Relaxed point defects in AgIn2AsS2 (I-4m2)

Each is one defect in a periodic cell, named by the atoms that it adds and removes. Nearby atoms may have rearranged, and its site needn't be the most stable one. Unless it was free, the lattice is the bulk crystal's, which may come from another functional.

One interstitial Li atom (Ag9As9In18LiS18, charge -1), loosely relaxed in r2SCAN+rVV10:
55
Lattice="12.4578 0 0 0 12.4578 0 6.2289 6.2289 8.8809" pbc="T T T"
Ag 4.067 4.091 0.017
Ag 3.987 8.206 0.041
Ag 8.146 8.103 0.134
Ag 12.284 8.32 0.114
Ag 12.47 12.449 0.052
S 10.153 12.994 0.918
S 10.424 4.072 1.331
S 2.053 4.191 1.537
S 6.192 4.19 1.506
S 2.005 8.329 1.546
S 6.109 8.323 1.535
S 10.27 8.104 1.569
S 2.058 12.436 1.558
S 6.033 12.449 1.563
In 10.933 10.747 1.973
In 10.338 2.065 2.807
In 10.361 5.955 2.814
In 6.226 2.098 2.908
In 14.501 2.088 2.922
In 6.22 6.248 2.952
In 14.44 6.253 2.976
In 6.37 10.37 2.986
In 14.542 10.357 3.043
Li 10.497 8.533 3.898
As 8.684 10.452 4.18
As 12.326 10.319 4.404
As 12.392 14.497 4.428
As 8.314 14.56 4.444
As 4.114 6.242 4.495
As 8.339 6.288 4.471
As 12.356 6.335 4.533
As 4.238 10.348 4.522
As 4.141 14.53 4.465
In 8.307 8.508 5.935
In 8.358 12.383 5.924
In 12.453 12.376 5.983
In 16.651 12.449 6.039
In 8.29 16.645 6.011
In 12.402 16.611 5.963
In 16.582 16.605 6.022
In 16.619 8.286 6.116
In 12.594 8.461 6.214
S 6.326 8.315 7.39
S 10.348 8.303 7.413
S 10.395 12.444 7.424
S 14.546 12.415 7.402
S 6.312 12.545 7.404
S 14.484 16.424 7.393
S 6.218 16.609 7.427
S 10.363 16.552 7.432
S 14.621 8.171 7.609
Ag 10.201 6.174 8.805
Ag 6.269 10.395 8.77
Ag 14.424 10.324 8.878
Ag 14.111 18.345 8.872

One interstitial Li atom (Ag25As25In50LiS50, charge +1), relaxed in r2SCAN+rVV10:
151
Lattice="-10.3815 -10.3815 -8.8809 -10.3815 10.3815 -8.8809 10.3815 -10.3815 -8.8809" pbc="T T T"
In -8.288 -12.461 -23.761
In -12.456 -8.295 -23.758
In -8.3 -8.304 -23.759
As -6.221 -12.456 -22.198
As -10.38 -8.32 -22.205
As -6.224 -8.309 -22.205
In -14.526 -6.227 -20.654
In -10.392 -6.228 -20.656
In -6.234 -6.231 -20.652
In -10.375 -10.362 -20.6
In -6.23 -10.378 -20.638
S -4.078 -2.082 -19.266
S -4.155 -14.537 -19.227
S -8.292 -10.364 -19.205
S -4.154 -10.385 -19.227
S -12.459 -6.232 -19.233
S -8.311 -6.221 -19.245
S -4.153 -6.236 -19.232
S -16.623 -2.085 -19.218
S -12.465 -2.083 -19.214
S -8.307 -2.081 -19.215
Ag -8.295 -12.462 -17.785
Ag -4.169 -12.46 -17.766
Ag -8.275 -8.268 -17.763
Ag -4.172 -8.312 -17.769
Ag -12.462 -4.164 -17.756
Ag -8.317 -4.167 -17.758
Ag -4.201 -4.195 -17.763
Li -2.09 -2.087 -17.761
Ag -16.612 -0.005 -17.755
Ag -12.467 -0.001 -17.758
Ag -8.315 0.002 -17.752
Ag -12.465 -8.285 -17.743
S -2.086 -16.622 -16.306
S -6.239 -12.458 -16.294
S -2.086 -12.464 -16.311
S -10.369 -8.292 -16.318
S -6.226 -8.31 -16.281
S -2.086 -8.306 -16.31
S -14.541 -4.154 -16.297
S -10.388 -4.153 -16.296
S -6.241 -4.151 -16.293
S -2.089 -4.077 -16.257
S -2.088 -0.088 -16.253
S -18.694 -0.006 -16.297
S -14.543 -0.005 -16.297
S -10.392 -0.004 -16.297
S -6.235 -0.003 -16.294
In -6.23 -14.523 -14.869
In -2.076 -14.534 -14.89
In 2.076 -14.525 -14.871
In -10.364 -10.375 -14.924
In -6.231 -10.391 -14.87
In -2.076 -10.394 -14.891
In 2.077 -10.392 -14.871
In -2.076 -6.255 -14.879
In -10.381 -6.229 -14.885
In -6.234 -6.234 -14.874
In 2.082 -6.236 -14.876
In -14.528 -2.08 -14.881
In -10.382 -2.079 -14.88
In -6.239 -2.076 -14.878
In -14.532 2.072 -14.887
In -10.38 2.072 -14.887
In -6.233 2.079 -14.875
In -2.074 -2.085 -14.669
As -4.149 -14.528 -13.322
As -0.006 -14.528 -13.322
As 4.165 -14.531 -13.32
As -8.321 -10.379 -13.319
As -4.149 -10.386 -13.323
As -0.006 -10.385 -13.323
As 4.165 -10.378 -13.318
As -12.458 -6.221 -13.326
As -8.31 -6.223 -13.319
As -4.152 -6.216 -13.324
As 0 -6.216 -13.325
As 4.157 -6.222 -13.322
As -12.456 -2.074 -13.321
As -8.309 -2.073 -13.315
As -12.457 2.073 -13.328
As -8.31 2.075 -13.321
As -4.152 2.064 -13.323
As -4.212 -2.077 -13.247
As 0.064 -2.078 -13.249
In -8.297 -12.454 -11.765
In -4.154 -12.455 -11.755
In -0.013 -12.455 -11.754
In 4.127 -12.454 -11.765
In -12.461 -8.288 -11.763
In -8.305 -8.299 -11.766
In -4.145 -8.305 -11.773
In -0.012 -8.304 -11.773
In 4.147 -8.296 -11.766
In -12.462 -4.146 -11.762
In -8.309 -4.149 -11.757
In 4.151 -4.149 -11.758
In -12.461 0 -11.764
In -8.31 0.004 -11.756
In -12.459 4.143 -11.766
In -8.305 4.152 -11.767
In -4.163 -4.173 -11.717
In 0.005 -4.173 -11.719
In -4.162 0.02 -11.719
S -6.226 -8.328 -10.362
S 2.069 -8.324 -10.361
S -6.226 4.159 -10.363
S -10.47 8.299 -10.386
S -10.387 -8.311 -10.347
S -2.078 -8.311 -10.349
S 6.228 -8.301 -10.347
S -10.387 -4.157 -10.347
S -6.247 -4.184 -10.325
S -2.079 -4.173 -10.322
S 2.089 -4.18 -10.326
S -10.387 -0.006 -10.346
S -6.246 0.017 -10.326
S -2.078 0.008 -10.322
S -10.387 4.148 -10.348
Ag -10.367 -10.357 -8.876
Ag 6.189 -10.352 -8.891
Ag -6.283 -6.279 -8.882
Ag -2.086 -6.255 -8.854
Ag 2.108 -6.27 -8.881
Ag -10.389 -6.229 -8.892
Ag 6.21 -6.221 -8.88
Ag -10.384 -2.081 -8.887
Ag -6.258 -2.082 -8.909
Ag -2.085 -2.08 -8.883
Ag -10.383 2.069 -8.89
Ag -6.272 2.111 -8.883
Ag -10.359 6.191 -8.87
Ag -6.228 6.215 -8.877
S -8.332 -6.225 -7.401
S -4.187 -6.246 -7.438
S 0.014 -6.245 -7.437
S 4.154 -6.224 -7.398
S -8.314 -2.077 -7.414
S -4.175 -2.078 -7.441
S 0.002 -2.078 -7.44
S -8.326 2.069 -7.402
S -4.181 2.089 -7.437
S -8.308 6.228 -7.414
In -4.173 -4.162 -6.045
In 0.019 -4.162 -6.044
In -4.173 0.006 -6.044
In -4.151 4.151 -6.005
As -2.079 -4.212 -4.515
As -2.079 0.064 -4.513
As 2.061 -4.15 -4.438
In -2.083 -2.073 -3.091
